Relaxed surfaces of MoAs (Pnma)

Miller indices refer to the conventional cell with roughly a = 6.0 Å, b = 3.4 Å, c = 6.4 Å. A slab's termination, or an adsorbate's site, needn't be the most stable one. Unless it was free, the lattice is the bulk crystal's, which may come from another functional.

A (101) slab (12 As and 12 Mo atoms), relaxed in r2SCAN:
24
Lattice="3.3815 0 0 0 8.7791 0 0 0 26.6846" pbc="T T F"
As 0.845 7.561 7.304
As 0.845 2.614 7.765
Mo 2.536 0.526 8.134
Mo 0.845 5.108 8.354
Mo 2.536 3.413 9.561
Mo 0.845 7.957 9.826
As 2.536 5.926 10.007
As 2.536 0.934 10.598
As 0.845 3.195 11.654
As 0.845 6.922 12.311
Mo 2.536 4.914 12.496
Mo 0.845 0.655 12.605
Mo 2.536 7.652 14.08
Mo 0.845 3.392 14.189
As 2.536 1.384 14.374
As 2.536 5.111 15.031
As 0.845 7.373 16.086
As 0.845 2.38 16.678
Mo 2.536 0.35 16.859
Mo 0.845 4.894 17.123
Mo 2.536 3.198 18.331
Mo 0.845 7.781 18.55
As 2.536 5.692 18.919
As 2.536 0.745 19.38

A (011) slab (16 As and 16 Mo atoms), relaxed in r2SCAN:
32
Lattice="6.0384 0 0 0 7.2143 0 0 0 25.4518" pbc="T T F"
As 4.193 0.809 7.211
As 4.864 4.416 7.211
Mo 6.006 2.145 8.285
Mo 3.052 5.752 8.285
Mo 3.147 3.039 8.561
Mo 5.911 6.646 8.561
As 1.94 0.812 9.081
As 1.08 4.419 9.081
As 4.898 2.855 10.37
As 4.16 6.462 10.37
Mo 0.114 0.685 10.99
Mo 2.905 4.292 10.99
Mo 3.074 1.4 11.425
Mo 5.984 5.007 11.425
As 1.166 2.858 12.195
As 1.853 6.465 12.195
As 4.872 1.187 13.257
As 4.186 4.794 13.257
Mo 2.964 2.644 14.027
Mo 0.055 6.251 14.027
Mo 5.924 3.359 14.462
Mo 3.133 6.966 14.462
As 1.14 1.189 15.082
As 1.879 4.796 15.082
As 4.099 3.232 16.371
As 4.959 6.839 16.371
Mo 2.892 1.006 16.891
Mo 0.128 4.613 16.891
Mo 0.033 1.899 17.167
Mo 2.986 5.506 17.167
As 1.845 3.235 18.241
As 1.174 6.843 18.241

A (210) slab (20 As and 20 Mo atoms), relaxed in r2SCAN:
40
Lattice="6.3727 0 0 0 9.0665 0 0 0 25.2637" pbc="T T F"
As 3.852 1.278 7.23
As 5.707 5.812 7.23
Mo 5.112 3.439 7.897
Mo 4.447 7.972 7.897
As 0.743 2.265 8.624
As 2.443 6.799 8.624
Mo 2.145 0.212 8.87
Mo 1.042 4.745 8.87
As 3.447 4.012 9.547
As 6.113 8.545 9.547
Mo 4.435 1.509 9.722
Mo 5.124 6.042 9.722
Mo 2.027 2.595 11.026
Mo 1.159 7.128 11.026
As 2.794 0.166 11.229
As 0.392 4.7 11.229
As 5.954 1.902 11.777
As 3.605 6.435 11.777
Mo 4.334 3.989 12.021
Mo 5.225 8.523 12.021
Mo 1.147 0.544 13.242
Mo 2.039 5.077 13.242
As 2.768 2.632 13.487
As 0.419 7.165 13.487
As 5.981 4.367 14.035
As 3.578 8.9 14.035
Mo 5.214 1.938 14.238
Mo 4.345 6.471 14.238
Mo 1.249 3.024 15.542
Mo 1.938 7.557 15.542
As 0.26 0.521 15.716
As 2.926 5.054 15.716
Mo 5.331 4.321 16.393
Mo 4.228 8.855 16.393
As 3.93 2.268 16.64
As 5.629 6.801 16.64
Mo 1.926 1.094 17.367
Mo 1.261 5.627 17.367
As 0.665 3.255 18.034
As 2.521 7.788 18.034
